Relaxed structures from a DFT study of SiCl4 adsorbed on diamond(100)-(2×1), with one H on each dimer atom

They can include metastable forms and reference structures, such as a clean host or a free molecule. Learned potentials proposed many of the starting structures, and made any amorphous part.

A slab (C128Cl4H32Si), relaxed in r2SCAN+rVV10 with the first 64 atoms held:
165
Lattice="10.0616 0 0 0 10.0616 0 0 0 29" pbc="T T F"
H 0 0.053 5.001
H 2.515 0.054 5
H 5.031 0.055 5
H 7.546 0.054 5
H 0 2.539 5.028
H 2.516 2.54 5.028
H 5.031 2.541 5.029
H 7.546 2.54 5.028
H 0 5.085 5
H 2.516 5.085 5
H 5.031 5.085 5.001
H 7.546 5.085 5
H 0 7.57 5.028
H 2.517 7.57 5.029
H 5.031 7.57 5.028
H 7.545 7.57 5.029
C 0 0.473 6.012
C 2.515 0.473 6.011
C 5.031 0.474 6.012
C 7.546 0.473 6.011
C 0 2.096 6.029
C 2.515 2.097 6.029
C 5.031 2.097 6.03
C 7.546 2.097 6.029
C 0 5.504 6.012
C 2.515 5.504 6.012
C 5.031 5.504 6.012
C 7.546 5.504 6.012
C 0 7.127 6.03
C 2.516 7.127 6.03
C 5.031 7.127 6.029
C 7.546 7.127 6.03
C 1.258 0.11 6.818
C 3.773 0.11 6.818
C 6.288 0.11 6.818
C 8.804 0.11 6.818
C 1.258 2.446 6.843
C 3.773 2.446 6.844
C 6.289 2.446 6.844
C 8.804 2.446 6.843
C 1.258 5.141 6.818
C 3.773 5.141 6.819
C 6.288 5.141 6.819
C 8.804 5.141 6.818
C 1.258 7.477 6.843
C 3.774 7.477 6.843
C 6.288 7.477 6.843
C 8.804 7.477 6.843
C 1.258 3.808 7.638
C 3.773 3.808 7.638
C 6.289 3.808 7.638
C 8.804 3.808 7.638
C 1.258 8.839 7.638
C 3.773 8.839 7.638
C 6.288 8.839 7.638
C 8.804 8.839 7.638
C 1.258 1.258 7.823
C 3.773 1.258 7.823
C 6.288 1.258 7.823
C 8.804 1.258 7.823
C 1.258 6.289 7.823
C 3.773 6.289 7.824
C 6.288 6.289 7.824
C 8.804 6.289 7.823
C 0 3.809 8.563
C 2.515 3.809 8.563
C 5.031 3.809 8.563
C 7.546 3.809 8.563
C 0 8.839 8.563
C 2.515 8.839 8.563
C 5.031 8.839 8.563
C 7.546 8.839 8.563
C 0 1.261 8.675
C 2.515 1.261 8.675
C 5.031 1.261 8.675
C 7.546 1.261 8.675
C 0 6.292 8.675
C 2.515 6.292 8.675
C 5.031 6.292 8.675
C 7.546 6.292 8.675
C 0 2.556 9.457
C 2.515 2.556 9.457
C 5.031 2.556 9.457
C 7.546 2.556 9.457
C 0 7.587 9.456
C 2.515 7.587 9.457
C 5.031 7.587 9.457
C 7.546 7.587 9.456
C 0 0.008 9.569
C 2.515 0.009 9.569
C 5.031 0.009 9.569
C 7.546 0.008 9.568
C 0 5.039 9.569
C 2.515 5.039 9.569
C 5.031 5.039 9.569
C 7.546 5.039 9.569
C 1.258 2.558 10.308
C 3.773 2.558 10.309
C 6.288 2.558 10.308
C 8.804 2.558 10.308
C 1.258 7.589 10.308
C 3.773 7.589 10.308
C 6.288 7.589 10.308
C 8.804 7.589 10.308
C 1.258 0.009 10.494
C 3.773 0.009 10.494
C 6.288 0.009 10.494
C 8.804 0.009 10.494
C 1.258 5.04 10.494
C 3.773 5.04 10.495
C 6.288 5.04 10.495
C 8.804 5.04 10.494
C 1.258 1.371 11.289
C 3.773 1.371 11.29
C 6.288 1.371 11.288
C 8.804 1.371 11.289
C 1.258 3.707 11.313
C 3.773 3.707 11.314
C 6.288 3.707 11.313
C 8.804 3.707 11.313
C 1.258 6.402 11.288
C 3.773 6.402 11.29
C 6.289 6.402 11.29
C 8.804 6.402 11.289
C 1.258 8.738 11.313
C 3.773 8.738 11.313
C 6.288 8.738 11.312
C 8.804 8.738 11.312
C 0 1.721 12.103
C 2.515 1.721 12.103
C 5.031 1.721 12.103
C 7.546 1.721 12.101
C 0 3.344 12.12
C 2.515 3.344 12.12
C 5.031 3.344 12.12
C 7.546 3.344 12.12
C 0 6.752 12.101
C 2.515 6.753 12.103
C 5.031 6.753 12.103
C 7.546 6.753 12.103
C 0 8.374 12.12
C 2.515 8.375 12.12
C 5.03 8.376 12.119
C 7.546 8.376 12.118
H 0 1.279 13.104
H 2.515 1.28 13.105
H 5.032 1.28 13.105
H 7.544 1.279 13.102
H -0.001 3.764 13.131
H 2.515 3.764 13.131
H 5.031 3.763 13.131
H 7.546 3.763 13.131
H 0.001 6.308 13.101
H 2.514 6.311 13.105
H 5.032 6.312 13.106
H 7.546 6.313 13.106
H 0 8.793 13.132
H 2.515 8.795 13.131
H 5.03 8.799 13.128
H 7.546 8.799 13.127
Cl 8.454 0.254 15.676
Cl 9.336 7.139 15.838
Cl 6.139 7.954 15.784
Si 7.972 8.505 16.44
Cl 7.962 8.612 18.459

A slab (C128Cl4H32Si), relaxed in r2SCAN+rVV10 with the first 64 atoms held:
165
Lattice="10.0616 0 0 0 10.0616 0 0 0 29" pbc="T T F"
H 0 0.053 5.001
H 2.515 0.054 5
H 5.031 0.055 5
H 7.546 0.054 5
H 0 2.539 5.028
H 2.516 2.54 5.028
H 5.031 2.541 5.029
H 7.546 2.54 5.028
H 0 5.085 5
H 2.516 5.085 5
H 5.031 5.085 5.001
H 7.546 5.085 5
H 0 7.57 5.028
H 2.517 7.57 5.029
H 5.031 7.57 5.028
H 7.545 7.57 5.029
C 0 0.473 6.012
C 2.515 0.473 6.011
C 5.031 0.474 6.012
C 7.546 0.473 6.011
C 0 2.096 6.029
C 2.515 2.097 6.029
C 5.031 2.097 6.03
C 7.546 2.097 6.029
C 0 5.504 6.012
C 2.515 5.504 6.012
C 5.031 5.504 6.012
C 7.546 5.504 6.012
C 0 7.127 6.03
C 2.516 7.127 6.03
C 5.031 7.127 6.029
C 7.546 7.127 6.03
C 1.258 0.11 6.818
C 3.773 0.11 6.818
C 6.288 0.11 6.818
C 8.804 0.11 6.818
C 1.258 2.446 6.843
C 3.773 2.446 6.844
C 6.289 2.446 6.844
C 8.804 2.446 6.843
C 1.258 5.141 6.818
C 3.773 5.141 6.819
C 6.288 5.141 6.819
C 8.804 5.141 6.818
C 1.258 7.477 6.843
C 3.774 7.477 6.843
C 6.288 7.477 6.843
C 8.804 7.477 6.843
C 1.258 3.808 7.638
C 3.773 3.808 7.638
C 6.289 3.808 7.638
C 8.804 3.808 7.638
C 1.258 8.839 7.638
C 3.773 8.839 7.638
C 6.288 8.839 7.638
C 8.804 8.839 7.638
C 1.258 1.258 7.823
C 3.773 1.258 7.823
C 6.288 1.258 7.823
C 8.804 1.258 7.823
C 1.258 6.289 7.823
C 3.773 6.289 7.824
C 6.288 6.289 7.824
C 8.804 6.289 7.823
C 0 3.808 8.563
C 2.515 3.809 8.563
C 5.031 3.808 8.563
C 7.546 3.809 8.563
C 0 8.839 8.563
C 2.515 8.839 8.563
C 5.031 8.839 8.563
C 7.546 8.839 8.563
C 0 1.261 8.675
C 2.515 1.261 8.675
C 5.031 1.261 8.675
C 7.546 1.261 8.675
C 0 6.292 8.675
C 2.515 6.292 8.675
C 5.031 6.292 8.675
C 7.546 6.292 8.675
C 0 2.556 9.457
C 2.515 2.556 9.456
C 5.031 2.556 9.456
C 7.546 2.556 9.457
C 0 7.587 9.456
C 2.515 7.587 9.457
C 5.031 7.587 9.457
C 7.546 7.587 9.456
C 0 0.008 9.569
C 2.515 0.008 9.569
C 5.031 0.008 9.569
C 7.546 0.008 9.569
C 0 5.039 9.568
C 2.515 5.039 9.569
C 5.031 5.039 9.569
C 7.546 5.039 9.568
C 1.258 2.558 10.308
C 3.773 2.558 10.307
C 6.289 2.558 10.308
C 8.804 2.558 10.308
C 1.258 7.589 10.308
C 3.773 7.589 10.309
C 6.288 7.589 10.308
C 8.804 7.589 10.308
C 1.258 0.009 10.494
C 3.773 0.009 10.494
C 6.288 0.009 10.494
C 8.804 0.009 10.494
C 1.258 5.04 10.494
C 3.773 5.04 10.494
C 6.289 5.04 10.494
C 8.804 5.04 10.494
C 1.258 1.371 11.29
C 3.773 1.371 11.289
C 6.288 1.371 11.289
C 8.804 1.371 11.29
C 1.258 3.707 11.313
C 3.773 3.707 11.312
C 6.289 3.707 11.312
C 8.804 3.707 11.313
C 1.258 6.401 11.289
C 3.773 6.401 11.29
C 6.289 6.402 11.288
C 8.804 6.402 11.288
C 1.258 8.738 11.313
C 3.773 8.738 11.314
C 6.289 8.738 11.313
C 8.804 8.738 11.313
C 0 1.722 12.103
C 2.516 1.722 12.103
C 5.03 1.722 12.101
C 7.546 1.722 12.103
C 0 3.345 12.12
C 2.515 3.344 12.119
C 5.031 3.344 12.118
C 7.546 3.345 12.12
C 0 6.752 12.102
C 2.515 6.752 12.103
C 5.031 6.752 12.103
C 7.547 6.752 12.1
C 0 8.375 12.12
C 2.515 8.375 12.12
C 5.031 8.375 12.12
C 7.546 8.374 12.119
H 0 1.281 13.105
H 2.517 1.282 13.105
H 5.029 1.281 13.103
H 7.546 1.281 13.105
H 0 3.764 13.131
H 2.516 3.763 13.13
H 5.029 3.765 13.127
H 7.546 3.764 13.131
H 2.516 6.311 13.105
H 5.032 6.311 13.105
H 7.547 6.308 13.099
H 10.06 6.31 13.104
H 0 8.794 13.131
H 2.516 8.794 13.132
H 5.031 8.794 13.132
H 7.546 8.793 13.131
Cl 3.752 4.924 15.689
Cl 5.948 2.449 15.764
Cl 6.984 5.582 15.794
Si 5.537 4.316 16.423
Cl 5.468 4.323 18.443

A slab (C128Cl4H32Si), relaxed in r2SCAN+rVV10 with the first 64 atoms held:
165
Lattice="10.0616 0 0 0 10.0616 0 0 0 29" pbc="T T F"
H 0 0.053 5.001
H 2.515 0.054 5
H 5.031 0.055 5
H 7.546 0.054 5
H 0 2.539 5.028
H 2.516 2.54 5.028
H 5.031 2.541 5.029
H 7.546 2.54 5.028
H 0 5.085 5
H 2.516 5.085 5
H 5.031 5.085 5.001
H 7.546 5.085 5
H 0 7.57 5.028
H 2.517 7.57 5.029
H 5.031 7.57 5.028
H 7.545 7.57 5.029
C 0 0.473 6.012
C 2.515 0.473 6.011
C 5.031 0.474 6.012
C 7.546 0.473 6.011
C 0 2.096 6.029
C 2.515 2.097 6.029
C 5.031 2.097 6.03
C 7.546 2.097 6.029
C 0 5.504 6.012
C 2.515 5.504 6.012
C 5.031 5.504 6.012
C 7.546 5.504 6.012
C 0 7.127 6.03
C 2.516 7.127 6.03
C 5.031 7.127 6.029
C 7.546 7.127 6.03
C 1.258 0.11 6.818
C 3.773 0.11 6.818
C 6.288 0.11 6.818
C 8.804 0.11 6.818
C 1.258 2.446 6.843
C 3.773 2.446 6.844
C 6.289 2.446 6.844
C 8.804 2.446 6.843
C 1.258 5.141 6.818
C 3.773 5.141 6.819
C 6.288 5.141 6.819
C 8.804 5.141 6.818
C 1.258 7.477 6.843
C 3.774 7.477 6.843
C 6.288 7.477 6.843
C 8.804 7.477 6.843
C 1.258 3.808 7.638
C 3.773 3.808 7.638
C 6.289 3.808 7.638
C 8.804 3.808 7.638
C 1.258 8.839 7.638
C 3.773 8.839 7.638
C 6.288 8.839 7.638
C 8.804 8.839 7.638
C 1.258 1.258 7.823
C 3.773 1.258 7.823
C 6.288 1.258 7.823
C 8.804 1.258 7.823
C 1.258 6.289 7.823
C 3.773 6.289 7.824
C 6.288 6.289 7.824
C 8.804 6.289 7.823
C 0 3.809 8.563
C 2.515 3.809 8.563
C 5.031 3.809 8.563
C 7.546 3.809 8.563
C 0 8.839 8.563
C 2.515 8.839 8.563
C 5.031 8.839 8.563
C 7.546 8.839 8.563
C 0 1.261 8.675
C 2.515 1.261 8.675
C 5.031 1.261 8.675
C 7.546 1.261 8.675
C 0 6.292 8.675
C 2.515 6.292 8.675
C 5.031 6.292 8.675
C 7.546 6.292 8.675
C 0 2.556 9.457
C 2.515 2.556 9.457
C 5.031 2.556 9.457
C 7.546 2.556 9.456
C 0 7.587 9.456
C 2.515 7.587 9.457
C 5.031 7.587 9.457
C 7.546 7.587 9.457
C 0 0.008 9.568
C 2.515 0.008 9.568
C 5.031 0.008 9.568
C 7.546 0.008 9.568
C 0 5.039 9.569
C 2.515 5.039 9.569
C 5.031 5.039 9.569
C 7.546 5.039 9.569
C 1.258 2.558 10.308
C 3.773 2.558 10.308
C 6.288 2.558 10.308
C 8.804 2.558 10.308
C 1.258 7.589 10.307
C 3.773 7.589 10.308
C 6.288 7.589 10.308
C 8.804 7.589 10.308
C 1.258 0.009 10.494
C 3.773 0.009 10.494
C 6.288 0.009 10.493
C 8.804 0.009 10.493
C 1.258 5.04 10.494
C 3.773 5.04 10.495
C 6.289 5.04 10.494
C 8.804 5.04 10.494
C 1.258 1.371 11.289
C 3.773 1.371 11.289
C 6.288 1.371 11.287
C 8.804 1.371 11.288
C 1.258 3.707 11.314
C 3.773 3.707 11.314
C 6.288 3.707 11.313
C 8.804 3.707 11.313
C 1.258 6.402 11.289
C 3.773 6.402 11.29
C 6.289 6.402 11.289
C 8.804 6.402 11.289
C 1.258 8.738 11.312
C 3.773 8.738 11.313
C 6.289 8.738 11.313
C 8.804 8.738 11.312
C 0 1.72 12.103
C 2.515 1.721 12.103
C 5.031 1.721 12.102
C 7.546 1.721 12.1
C 0 3.344 12.12
C 2.515 3.344 12.12
C 5.031 3.344 12.12
C 7.546 3.343 12.119
C 0.001 6.753 12.102
C 2.515 6.753 12.103
C 5.031 6.753 12.103
C 7.546 6.753 12.102
C 0 8.375 12.118
C 2.515 8.375 12.118
C 5.031 8.375 12.12
C 7.546 8.376 12.119
H 0.001 1.279 13.105
H 2.514 1.278 13.104
H 5.032 1.28 13.104
H 7.543 1.276 13.099
H 0 3.762 13.132
H 2.515 3.763 13.132
H 5.031 3.763 13.131
H 7.547 3.762 13.131
H 0.002 6.312 13.104
H 2.514 6.313 13.106
H 5.032 6.312 13.106
H 7.545 6.312 13.105
H 0.002 8.798 13.127
H 2.516 8.796 13.129
H 5.031 8.795 13.131
H 7.547 8.795 13.131
Cl 8.931 7.461 15.717
Cl 8.304 0.64 15.809
Cl 1.364 9.635 15.773
Si 9.556 9.243 16.439
Cl 9.562 9.184 18.459

A slab (C128Cl4H32Si), relaxed in r2SCAN+rVV10 with the first 64 atoms held:
165
Lattice="10.0616 0 0 0 10.0616 0 0 0 29" pbc="T T F"
H 0 0.053 5.001
H 2.515 0.054 5
H 5.031 0.055 5
H 7.546 0.054 5
H 0 2.539 5.028
H 2.516 2.54 5.028
H 5.031 2.541 5.029
H 7.546 2.54 5.028
H 0 5.085 5
H 2.516 5.085 5
H 5.031 5.085 5.001
H 7.546 5.085 5
H 0 7.57 5.028
H 2.517 7.57 5.029
H 5.031 7.57 5.028
H 7.545 7.57 5.029
C 0 0.473 6.012
C 2.515 0.473 6.011
C 5.031 0.474 6.012
C 7.546 0.473 6.011
C 0 2.096 6.029
C 2.515 2.097 6.029
C 5.031 2.097 6.03
C 7.546 2.097 6.029
C 0 5.504 6.012
C 2.515 5.504 6.012
C 5.031 5.504 6.012
C 7.546 5.504 6.012
C 0 7.127 6.03
C 2.516 7.127 6.03
C 5.031 7.127 6.029
C 7.546 7.127 6.03
C 1.258 0.11 6.818
C 3.773 0.11 6.818
C 6.288 0.11 6.818
C 8.804 0.11 6.818
C 1.258 2.446 6.843
C 3.773 2.446 6.844
C 6.289 2.446 6.844
C 8.804 2.446 6.843
C 1.258 5.141 6.818
C 3.773 5.141 6.819
C 6.288 5.141 6.819
C 8.804 5.141 6.818
C 1.258 7.477 6.843
C 3.774 7.477 6.843
C 6.288 7.477 6.843
C 8.804 7.477 6.843
C 1.258 3.808 7.638
C 3.773 3.808 7.638
C 6.289 3.808 7.638
C 8.804 3.808 7.638
C 1.258 8.839 7.638
C 3.773 8.839 7.638
C 6.288 8.839 7.638
C 8.804 8.839 7.638
C 1.258 1.258 7.823
C 3.773 1.258 7.823
C 6.288 1.258 7.823
C 8.804 1.258 7.823
C 1.258 6.289 7.823
C 3.773 6.289 7.824
C 6.288 6.289 7.824
C 8.804 6.289 7.823
C 0 3.809 8.563
C 2.515 3.809 8.563
C 5.031 3.809 8.563
C 7.546 3.809 8.563
C 0 8.839 8.563
C 2.515 8.839 8.563
C 5.031 8.84 8.563
C 7.546 8.839 8.563
C 0 1.261 8.675
C 2.515 1.261 8.675
C 5.031 1.261 8.675
C 7.546 1.261 8.675
C 0 6.292 8.675
C 2.515 6.292 8.675
C 5.031 6.292 8.675
C 7.546 6.292 8.675
C 0 2.556 9.457
C 2.515 2.556 9.457
C 5.031 2.556 9.457
C 7.546 2.556 9.457
C 0 7.586 9.456
C 2.515 7.587 9.456
C 5.031 7.587 9.457
C 7.546 7.586 9.456
C 0 0.009 9.568
C 2.515 0.009 9.568
C 5.031 0.009 9.569
C 7.546 0.009 9.568
C 0 5.039 9.569
C 2.515 5.039 9.569
C 5.031 5.039 9.569
C 7.546 5.039 9.569
C 1.258 2.558 10.308
C 3.773 2.558 10.308
C 6.288 2.558 10.308
C 8.804 2.558 10.308
C 1.258 7.589 10.307
C 3.773 7.59 10.308
C 6.289 7.589 10.308
C 8.803 7.589 10.307
C 1.258 0.009 10.493
C 3.773 0.009 10.494
C 6.288 0.009 10.494
C 8.804 0.009 10.493
C 1.258 5.04 10.494
C 3.773 5.04 10.494
C 6.288 5.04 10.495
C 8.804 5.04 10.495
C 1.258 1.371 11.289
C 3.773 1.371 11.289
C 6.288 1.371 11.289
C 8.804 1.371 11.289
C 1.258 3.707 11.313
C 3.773 3.707 11.313
C 6.289 3.707 11.314
C 8.804 3.707 11.314
C 1.258 6.403 11.289
C 3.773 6.403 11.289
C 6.288 6.402 11.29
C 8.804 6.402 11.29
C 1.258 8.738 11.31
C 3.773 8.739 11.312
C 6.289 8.738 11.312
C 8.804 8.738 11.311
C 0 1.721 12.103
C 2.515 1.721 12.103
C 5.031 1.721 12.103
C 7.546 1.721 12.103
C 0 3.344 12.12
C 2.515 3.344 12.119
C 5.031 3.344 12.12
C 7.546 3.344 12.12
C 0 6.754 12.103
C 2.515 6.754 12.102
C 5.031 6.753 12.103
C 7.546 6.753 12.103
C 0 8.377 12.116
C 2.514 8.377 12.118
C 5.031 8.376 12.119
C 7.547 8.376 12.119
H 0.001 1.279 13.105
H 2.516 1.28 13.105
H 5.03 1.28 13.105
H 7.546 1.28 13.105
H 0.001 3.765 13.132
H 2.516 3.764 13.129
H 5.03 3.764 13.131
H 7.546 3.764 13.131
H 0.001 6.315 13.106
H 2.516 6.31 13.103
H 5.029 6.313 13.106
H 7.547 6.313 13.106
H 0 8.802 13.123
H 2.512 8.799 13.128
H 5.033 8.799 13.128
H 7.547 8.796 13.13
Cl 3.795 7.842 15.742
Cl 1.984 5.079 15.802
Cl 0.496 8.028 15.847
Si 2.113 6.986 16.47
Cl 2.175 6.989 18.491
